Relaxed structures: Fm-3m KF(100) on F-43m CdTe(110)

9 cells of KF(100) on 4 of CdTe(110), with [01-2] along [1-1-1]; the film is strained by +1.0% and −4.8% in the plane and +0.8% along its normal. The learned potential PET-MAD placed the film on the substrate, for up to three pairs of terminations. DFT then relaxed up to 6 Å on each side of the interface, with the rest of the substrate held and the rest of the film rigid, and the same atoms of each slab alone.

The interface (40 Cd, 63 F, 63 K and 40 Te atoms), relaxed in r2SCAN+rVV10:
206
Lattice="9.2304 6.5269 0 -9.2304 6.5269 0 0 0 53.76" pbc="T T F"
Te -4.618 5.041 6.83
Te -0.002 5.041 6.83
Te 4.613 5.041 6.83
Te -0.002 11.568 6.83
Cd -2.311 3.733 7.636
Cd 2.304 3.733 7.636
Cd -2.311 10.26 7.636
Cd 2.304 10.26 7.636
Cd -4.616 6.459 9.25
Cd -0.001 6.459 9.25
Cd 4.614 6.459 9.25
Cd -0.001 12.986 9.25
Te -6.926 8.105 9.378
Te -2.31 8.105 9.378
Te 2.305 8.105 9.378
Te 6.92 8.105 9.378
Cd -2.308 3.264 11.64
Cd 2.308 3.264 11.64
Te -4.615 4.895 11.64
Te 0 4.895 11.64
Te 4.615 4.895 11.64
Cd -2.308 9.79 11.64
Cd 2.308 9.79 11.64
Te 0 11.422 11.64
Cd 0 0 13.948
Te -2.308 1.632 13.948
Te 2.308 1.632 13.948
Cd -4.615 6.527 13.948
Cd 0 6.527 13.948
Cd 4.615 6.527 13.948
Te -2.308 8.159 13.948
Te 2.308 8.159 13.948
Cd -2.308 3.264 16.256
Cd 2.308 3.264 16.256
Te -4.615 4.895 16.256
Te 0 4.895 16.256
Te 4.615 4.895 16.256
Cd -2.308 9.79 16.256
Cd 2.308 9.79 16.256
Te 0 11.422 16.256
Cd 0 0 18.563
Te -2.308 1.632 18.563
Te 2.308 1.632 18.563
Cd -4.615 6.527 18.563
Cd 0 6.527 18.563
Cd 4.615 6.527 18.563
Te -2.308 8.159 18.563
Te 2.308 8.159 18.563
Cd -2.308 3.264 20.871
Cd 2.308 3.264 20.871
Te -4.615 4.895 20.871
Te 0 4.895 20.871
Te 4.615 4.895 20.871
Cd -2.308 9.79 20.871
Cd 2.308 9.79 20.871
Te 0 11.422 20.871
Cd 0 0 23.178
Te -2.308 1.632 23.178
Te 2.308 1.632 23.178
Cd -4.615 6.527 23.178
Cd 0 6.527 23.178
Cd 4.615 6.527 23.178
Te -2.308 8.159 23.178
Te 2.308 8.159 23.178
Te -4.667 4.784 25.401
Te -0.003 11.35 25.44
Cd -2.273 3.266 25.47
Cd 2.356 3.338 25.454
Te 0.011 4.922 25.504
Cd -2.35 9.75 25.523
Te 4.652 4.983 25.578
Cd 2.266 9.62 25.577
Cd -0.029 0.503 27.088
Cd -4.669 6.954 27.082
Te 2.291 1.811 27.825
Cd -0.052 6.614 27.755
Cd 4.657 6.824 27.759
Te -2.26 1.906 27.905
Te -2.374 8.242 27.875
Te 2.235 8.273 27.985
F -0.164 5.68 29.818
F 4.844 6.194 29.946
K 0.307 2.931 30.723
K -2.767 5.154 30.732
K -3.789 10.137 30.709
K 2.341 5.867 30.763
K 1.351 10.912 30.828
K 7.461 6.605 30.918
K 4.393 8.829 30.887
F -5.309 4.808 30.961
F -8.459 6.936 31.004
K -5.865 7.341 31.022
K -0.726 8.135 30.982
F -1.252 10.632 31.038
F 2.863 3.402 31.101
F -3.278 7.635 31.148
F -2.258 2.649 31.184
F 1.838 8.338 31.24
F 2.348 5.875 33.546
F 0.306 3.023 33.551
K 2.869 3.326 33.625
K -5.307 4.786 33.571
F -2.717 5.177 33.565
F 7.419 6.592 33.601
K -8.447 6.973 33.59
F -0.717 8.02 33.633
F 4.425 8.739 33.595
F -3.8 10.273 33.553
K -1.224 10.588 33.605
F 1.344 10.974 33.601
K -2.248 2.63 33.667
K -0.193 5.52 33.663
K 4.89 6.227 33.662
F -5.873 7.313 33.663
K -3.302 7.709 33.654
K 1.853 8.442 33.7
F -2.264 2.616 36.28
K 0.3 2.979 36.28
F 2.864 3.342 36.28
F -5.341 4.792 36.28
K -2.777 5.155 36.28
F -0.213 5.517 36.28
K 2.351 5.88 36.28
F 4.915 6.242 36.28
K 7.479 6.605 36.28
F -8.418 6.968 36.28
K -5.854 7.33 36.28
F -3.289 7.693 36.28
K -0.726 8.055 36.28
F 1.838 8.418 36.28
K 4.403 8.781 36.28
K -3.802 10.231 36.28
F -1.238 10.594 36.28
K 1.326 10.956 36.28
K -2.264 2.616 38.94
F 0.3 2.979 38.94
K 2.864 3.342 38.94
K -5.341 4.792 38.94
F -2.777 5.155 38.94
K -0.213 5.517 38.94
F 2.351 5.88 38.94
K 4.915 6.242 38.94
F 7.479 6.605 38.94
K -8.418 6.968 38.94
F -5.854 7.33 38.94
K -3.289 7.693 38.94
F -0.726 8.055 38.94
K 1.838 8.418 38.94
F 4.403 8.781 38.94
F -3.802 10.231 38.94
K -1.238 10.594 38.94
F 1.326 10.956 38.94
F -2.264 2.616 41.6
K 0.3 2.979 41.6
F 2.864 3.342 41.6
F -5.341 4.792 41.6
K -2.777 5.155 41.6
F -0.213 5.517 41.6
K 2.351 5.88 41.6
F 4.915 6.242 41.6
K 7.479 6.605 41.6
F -8.418 6.968 41.6
K -5.854 7.33 41.6
F -3.289 7.693 41.6
K -0.726 8.055 41.6
F 1.838 8.418 41.6
K 4.403 8.781 41.6
K -3.802 10.231 41.6
F -1.238 10.594 41.6
K 1.326 10.956 41.6
K -2.255 2.623 44.262
F 0.305 2.985 44.272
K 2.873 3.348 44.262
K -5.332 4.799 44.262
F -2.771 5.16 44.272
K -0.203 5.524 44.262
F 2.357 5.886 44.272
K 4.925 6.249 44.262
F 7.484 6.611 44.272
K -8.408 6.974 44.262
F -5.848 7.336 44.272
K -3.28 7.7 44.262
F -0.72 8.061 44.272
K 1.848 8.425 44.262
F 4.408 8.787 44.272
F -3.797 10.237 44.272
K -1.229 10.601 44.262
F 1.331 10.962 44.272
F -2.265 2.614 46.902
K 0.3 2.977 46.926
F 2.863 3.34 46.902
F -5.342 4.79 46.902
K -2.777 5.153 46.926
F -0.214 5.515 46.902
K 2.351 5.878 46.926
F 4.914 6.24 46.902
K 7.479 6.603 46.926
F -8.418 6.966 46.902
K -5.854 7.329 46.926
F -3.291 7.691 46.902
K -0.726 8.054 46.926
F 1.838 8.416 46.902
K 4.402 8.779 46.926
K -3.803 10.229 46.926
F -1.239 10.592 46.902
K 1.326 10.955 46.926

The strained slab of Fm-3m KF(100) alone (63 F and 63 K atoms), relaxed in r2SCAN+rVV10:
126
Lattice="9.2304 6.5269 0 -9.2304 6.5269 0 0 0 30.24" pbc="T T F"
K 0.296 2.976 7.133
K -2.781 5.151 7.133
K 2.35 5.873 7.13
K 7.476 6.599 7.133
K -5.85 7.325 7.129
K -0.728 8.051 7.131
K 4.401 8.778 7.135
K -3.806 10.224 7.134
K 1.322 10.95 7.131
F -2.266 2.611 7.158
F 2.862 3.337 7.158
F -5.346 4.787 7.155
F -0.219 5.514 7.154
F 4.912 6.239 7.155
F -8.417 6.962 7.154
F -3.289 7.688 7.151
F 1.837 8.413 7.154
F -1.244 10.591 7.154
K -2.266 2.614 9.805
F 0.3 2.981 9.794
K 2.866 3.339 9.809
K -5.34 4.79 9.806
F -2.779 5.154 9.798
K -0.212 5.519 9.802
F 2.353 5.879 9.797
K 4.918 6.24 9.802
F 7.485 6.604 9.8
K -8.411 6.97 9.802
F -5.847 7.33 9.792
K -3.285 7.692 9.803
F -0.725 8.057 9.792
K 1.841 8.415 9.807
F 4.402 8.778 9.792
F -3.804 10.232 9.792
K -1.241 10.592 9.804
F 1.325 10.956 9.793
F -2.264 2.613 12.464
K 0.3 2.976 12.464
F 2.865 3.339 12.464
F -5.34 4.789 12.464
K -2.776 5.152 12.464
F -0.212 5.514 12.464
K 2.352 5.877 12.464
F 4.916 6.239 12.464
K 7.48 6.602 12.464
F -8.417 6.965 12.464
K -5.853 7.327 12.464
F -3.289 7.69 12.464
K -0.725 8.052 12.464
F 1.839 8.415 12.464
K 4.403 8.778 12.464
K -3.802 10.228 12.464
F -1.238 10.591 12.464
K 1.326 10.953 12.464
K -2.264 2.613 15.125
F 0.3 2.976 15.125
K 2.865 3.339 15.125
K -5.34 4.789 15.125
F -2.776 5.152 15.125
K -0.212 5.514 15.125
F 2.352 5.877 15.125
K 4.916 6.239 15.125
F 7.48 6.602 15.125
K -8.417 6.965 15.125
F -5.853 7.327 15.125
K -3.289 7.69 15.125
F -0.725 8.052 15.125
K 1.839 8.415 15.125
F 4.403 8.778 15.125
F -3.802 10.228 15.125
K -1.238 10.591 15.125
F 1.326 10.953 15.125
F -2.264 2.613 17.785
K 0.3 2.976 17.785
F 2.865 3.339 17.785
F -5.34 4.789 17.785
K -2.776 5.152 17.785
F -0.212 5.514 17.785
K 2.352 5.877 17.785
F 4.916 6.239 17.785
K 7.48 6.602 17.785
F -8.417 6.965 17.785
K -5.853 7.327 17.785
F -3.289 7.69 17.785
K -0.725 8.052 17.785
F 1.839 8.415 17.785
K 4.403 8.778 17.785
K -3.802 10.228 17.785
F -1.238 10.591 17.785
K 1.326 10.953 17.785
K -2.254 2.62 20.447
K 2.874 3.345 20.447
K -5.331 4.796 20.447
K -0.203 5.521 20.447
K 4.925 6.246 20.447
K -8.408 6.971 20.447
K -3.28 7.697 20.447
K 1.848 8.422 20.447
K -1.229 10.598 20.447
F 0.306 2.982 20.456
F -2.771 5.157 20.456
F 2.357 5.883 20.456
F 7.485 6.608 20.456
F -5.848 7.333 20.456
F -0.72 8.058 20.456
F 4.408 8.784 20.456
F -3.797 10.234 20.456
F 1.331 10.959 20.456
F -2.264 2.611 23.087
K 0.3 2.974 23.111
F 2.864 3.337 23.087
F -5.341 4.787 23.087
K -2.777 5.15 23.111
F -0.213 5.512 23.087
K 2.352 5.875 23.111
F 4.915 6.237 23.087
K 7.48 6.6 23.111
F -8.418 6.963 23.087
K -5.853 7.326 23.111
F -3.29 7.688 23.087
K -0.725 8.051 23.111
F 1.838 8.413 23.087
K 4.403 8.776 23.111
K -3.802 10.226 23.111
F -1.239 10.589 23.087
K 1.326 10.952 23.111
